Relaxed surfaces of In2SnZnSb4 (I-4)

Miller indices refer to the conventional cell with roughly a = 6.4 Å, c = 12.8 Å. A slab's termination, or an adsorbate's site, needn't be the most stable one. Unless it was free, the lattice is the bulk crystal's, which may come from another functional.

A (102) slab (10 In, 20 Sb, 5 Sn and 5 Zn atoms), relaxed in r2SCAN+rVV10 with the first 8 atoms held:
40
Lattice="6.411 0 0 0 18.0995 0 0 0 23.627" pbc="T T F"
Sb 4.724 6.75 11.695
In 0 4.491 11.812
In 0 9.016 11.812
Sb 4.888 11.399 11.813
Zn 0 13.541 11.812
Sb 4.893 15.686 11.808
Sn 0 18.066 11.812
Sb 4.728 2.229 11.932
Sb 4.628 15.943 6.926
Sb 4.663 2.159 7.022
Sb 4.539 11.302 7.038
Sb 4.556 6.693 7.071
In 5.956 8.998 7.847
In 5.943 13.655 7.793
Zn 5.885 18.062 7.785
Sn 5.977 4.444 7.854
Zn 3.323 6.752 9.444
In 3.325 15.858 9.421
Sb 1.517 18.05 9.423
In 3.238 2.2 9.5
Sn 3.19 11.302 9.534
Sb 1.741 4.625 9.573
Sb 1.738 8.876 9.566
Sb 1.586 13.612 9.709
Sb 1.604 13.513 13.914
Sb 1.72 0.146 14.076
Sb 1.722 4.336 14.059
Sn 3.203 6.747 14.114
In 3.267 11.217 14.142
In 3.216 15.84 14.098
Zn 3.378 2.25 14.232
Sb 1.509 9.007 14.2
In 5.929 0.006 15.81
In 5.928 4.478 15.812
Zn 5.889 8.982 15.832
Sn 5.989 13.47 15.795
Sb 4.488 2.227 16.634
Sb 4.584 6.837 16.56
Sb 4.675 11.182 16.621
Sb 4.601 15.737 16.628

A (121) slab (8 In, 16 Sb, 4 Sn and 4 Zn atoms), relaxed in r2SCAN+rVV10 with the first 12 atoms held:
32
Lattice="7.8324 0 0 0.0389 11.9811 0 0 0 25.2319" pbc="T T F"
Sb 5.31 5.905 10.629
In 2.624 5.137 11.068
Sb 3.808 10.229 11.432
Zn 1.331 9.417 11.768
Sb 2.682 2.566 12.245
Sn 7.832 1.715 12.467
Sb 1.319 6.985 12.765
In 6.54 5.995 13.166
Sb 0.101 11.043 13.426
In 5.248 10.274 13.866
Sb 6.393 3.385 14.229
Zn 3.916 2.573 14.565
Sb 3.784 9.328 7.209
Sb 3.004 0.133 7.599
In 1.707 7.647 8.184
Sb 1.644 4.877 8.376
In 0.494 -0.001 8.794
Zn 7.152 4.511 9.396
Sb 7.778 9.35 9.493
Sn 5.098 8.563 9.638
Sb 6.571 1.92 9.91
In 3.892 0.814 10.277
Sb 5.175 7.648 14.985
Sn 2.481 6.732 15.334
Sb 3.961 0.166 15.605
In 1.443 10.964 15.99
In 0.486 2.955 16.249
Sb 2.958 4.192 16.476
Zn 6.828 8.491 16.763
Sb 1.485 8.461 17.336
Sn 5.985 11.079 17.284
Sb 0.236 0.764 17.969

A (211) slab (8 In, 16 Sb, 4 Sn and 4 Zn atoms), relaxed in r2SCAN+rVV10 with the first 12 atoms held:
32
Lattice="7.8324 0 0 -0.0389 11.9811 0 0 0 25.1601" pbc="T T F"
In 6.501 5.986 10.667
Sb 3.89 6.974 11.074
In 5.209 1.707 11.366
Sb 2.523 2.563 11.591
Zn 3.877 9.408 12.066
Sb 1.4 10.223 12.395
Sn 2.585 5.129 12.765
Sb 7.735 5.892 13.203
In 1.292 0.849 13.464
Sb 6.513 1.837 13.872
In 7.794 8.551 14.164
Sb 5.108 9.407 14.388
Sb 2.29 4.175 7.272
Sb 0.974 0.086 7.934
Sn 4.508 2.735 8.006
In 3.636 11.978 8.41
Sb 7.539 7.705 8.612
In 2.157 6.399 8.943
Zn 1.342 2.44 9.171
Sb 6.692 3.39 9.589
Sn 0.095 10.207 9.892
Sb 5.224 10.967 10.444
Zn 6.626 4.203 15.022
Sb 4.011 5.131 15.25
Sn 5.351 0.001 15.601
In 3.256 7.846 15.845
Sb 2.657 0.686 15.953
In 2.071 3.394 16.396
Sb 0.797 8.51 16.9
Zn 0.796 11.114 16.984
Sb 7.379 3.54 17.502
Sb 6.782 0.705 17.937

A (116) slab (12 In, 24 Sb, 6 Sn and 6 Zn atoms), relaxed in r2SCAN+rVV10 with the first 16 atoms held:
48
Lattice="9.0665 0 0 0 15.025 0 0 0 24.5362" pbc="T T F"
In 0 5.43 11.024
Sn 4.533 5.43 11.024
In 2.267 12.943 11.024
Zn 6.8 12.943 11.024
Sb 2.263 0.717 11.379
Sb 6.803 0.507 11.478
Sb 0.116 8.2 11.582
Sb 4.417 8.194 11.585
Sn 0 1.327 12.951
In 4.533 1.327 12.951
Zn 2.267 8.84 12.951
In 6.8 8.84 12.951
Sb 6.797 11.639 13.306
Sb 2.27 11.428 13.405
Sb 4.65 4.097 13.509
Sb 8.95 4.091 13.512
Sb 0.055 1.686 7.231
Sb 6.812 9.08 7.276
Sb 2.237 9.203 7.285
Sb 4.456 1.569 7.432
Sn 3.614 14.026 7.717
In 0.715 14.106 7.734
In 2.236 6.635 8.099
Zn 6.802 6.722 8.116
Zn 2.15 1.707 8.891
In 6.864 1.695 8.914
Sn 9.021 9.491 9.048
In 4.569 9.483 9.054
Sb 6.795 4.609 9.48
Sb 2.272 4.361 9.591
Sb 4.666 12.279 9.637
Sb 8.941 12.253 9.663
Sn 4.584 12.119 14.914
Zn 6.763 4.597 14.957
In 2.297 4.766 14.978
In 9.014 12.115 15.019
Sb 6.956 7.211 15.273
Sb 2.063 7.627 15.28
Sb 4.399 14.888 15.385
Sb 0.13 0.019 15.475
In 4.613 8.468 16.121
In 6.73 1.183 16.259
Zn 2.34 1.26 16.254
Sn 8.919 8.041 17.222
Sb 5.967 3.607 17.305
Sb 3.043 3.454 17.384
Sb 5.313 10.904 17.393
Sb 8.193 10.904 17.446

A (001) slab (8 In, 16 Sb, 4 Sn and 4 Zn atoms), relaxed in r2SCAN+rVV10 with the first 12 atoms held:
32
Lattice="9.0665 0 0 0 9.0665 0 0 0 27.1144" pbc="T T F"
Sb 6.797 0.116 12.046
Sb 6.803 4.417 12.046
Sb 2.263 4.65 12.046
Sb 2.27 8.95 12.046
In 2.267 2.267 13.557
Zn 6.8 2.267 13.557
Zn 2.267 6.8 13.557
In 6.8 6.8 13.557
Sb 4.65 2.27 15.068
Sb 8.95 2.263 15.068
Sb 0.116 6.803 15.068
Sb 4.417 6.797 15.068
In 6.8 2.267 8.511
Sb 0.251 6.758 8.542
Sb 4.282 6.842 8.542
Zn 6.8 6.8 8.53
Sb 4.115 2.229 8.618
Sb 0.418 2.304 8.618
In 4.519 4.598 10.321
In 0.014 9.002 10.321
Sn 0.018 4.584 10.362
Sn 4.516 9.015 10.362
Sn 4.65 4.606 16.758
In 8.949 4.594 16.778
In 4.65 9.005 16.778
Sn 8.95 8.994 16.758
Sb 2.289 4.737 18.384
Sb 2.244 8.862 18.384
Sb 6.786 5.35 18.544
Sb 6.814 8.249 18.544
Zn 2.267 2.267 18.758
In 2.267 6.8 20.668

A (112) slab (6 In, 12 Sb, 3 Sn and 3 Zn atoms), relaxed in r2SCAN+rVV10 with the first 8 atoms held:
24
Lattice="7.8324 0 0 0 9.0665 0 0 0 22.8022" pbc="T T F"
Sb 1.28 2.27 10.867
Sb 5.267 4.65 11.063
Sb 1.146 6.797 11.057
Sb 5.271 8.95 11.058
In 2.585 0 11.935
In 6.501 2.267 11.935
Sn 2.585 4.533 11.935
Zn 6.501 6.8 11.935
Sb 4.291 1.703 6.917
Sb 4.31 6.273 7.087
Sb 0.287 8.37 7.117
Zn 1.836 1.331 7.657
Sn 5.518 8.589 8.193
Sb 0.516 3.556 8.328
In 5.407 3.915 8.28
In 1.737 6.241 8.293
Sb 6.656 6.951 14.622
Sb 2.419 0.135 14.808
Sb 6.498 1.988 14.824
Sb 2.641 4.381 14.863
In 3.914 6.864 15.023
Zn 3.968 2.169 15.141
In 7.683 4.453 15.219
Sn 7.814 8.977 16.372

A (110) slab (6 In, 12 Sb, 3 Sn and 3 Zn atoms), relaxed in r2SCAN+rVV10 with the first 8 atoms held:
24
Lattice="7.8324 0 0 -2.5849 7.3936 0 0 0 25.7928" pbc="T T F"
Sb -0.058 2.825 11.703
In 0 0 11.82
Sn 2.624 3.697 11.82
Sb 2.562 6.516 11.936
Zn 3.916 0 14.086
Sb 3.928 2.628 14.083
In -1.292 3.697 14.086
Sb -1.146 6.515 14.09
Sb -0.241 2.893 7.03
Sb 2.462 6.629 6.967
Sn 7.515 0.235 7.799
In 2.238 3.944 7.829
Zn -1.19 3.591 9.444
Sb -1.25 6.258 9.547
In 1.357 7.379 9.525
Sb 4.101 2.809 9.565
Sb 2.59 6.464 16.191
Sb -0.025 2.827 16.437
Sn -2.583 7.392 16.396
In 2.705 3.639 16.486
In 3.545 0.324 18.115
Zn 6.093 3.919 18.078
Sb -1.477 6.451 18.786
Sb 3.843 2.959 18.961

A (312) slab (12 In, 24 Sb, 6 Sn and 6 Zn atoms), relaxed in r2SCAN+rVV10 with the first 16 atoms held:
48
Lattice="7.8324 0 0 -2.6627 17.3454 0 0 0 24.5631" pbc="T T F"
In 5.209 0.782 11.035
In 6.501 5.118 11.035
Sn -0.039 9.455 11.035
Zn 1.254 13.791 11.035
Sb 2.523 1.591 11.394
Sb -1.223 14.542 11.491
Sb 3.89 6.028 11.596
Sb 5.112 10.137 11.59
Sn 2.585 3.934 12.967
Zn 3.877 8.27 12.967
In 5.17 12.606 12.967
In -1.37 16.943 12.967
Sb 2.484 13.415 13.326
Sb 1.4 9.021 13.424
Sb 6.513 0.507 13.528
Sb -0.097 4.616 13.522
Sn 5.119 2.527 7.063
Sb 3.787 8.306 7.127
Sb 4.87 12.839 7.329
Sb -1.644 17.122 7.352
In 3.796 0.027 7.73
Zn 6.011 7.604 8.013
Sb 2.769 3.621 8.128
In -0.474 12.235 8.136
In 2.876 6.309 8.947
In 4.152 10.482 8.932
Zn 1.114 1.794 9.053
Sn 5.207 15.145 9.095
Sb 6.58 2.725 9.547
Sb 0.118 7.045 9.523
Sb 2.45 15.643 9.585
Sb 1.545 11.469 9.785
Sn 2.732 15.739 14.947
Zn 6.624 2.647 15.039
In 0.086 7.063 14.976
In 1.213 11.405 15.002
Sb 5.286 8.02 15.172
Sb 4.007 3.533 15.414
Sb 0.023 16.381 15.38
Sb -1.513 12.257 15.518
In 3.454 6.224 16.241
In 2.065 1.625 16.268
Zn -1.822 14.736 16.271
Sn 5.19 10.084 17.167
Sb 7.378 1.603 17.395
Sb 2.277 10.302 17.415
Sb 4.095 16.092 17.417
Sb 1.363 7.562 17.504
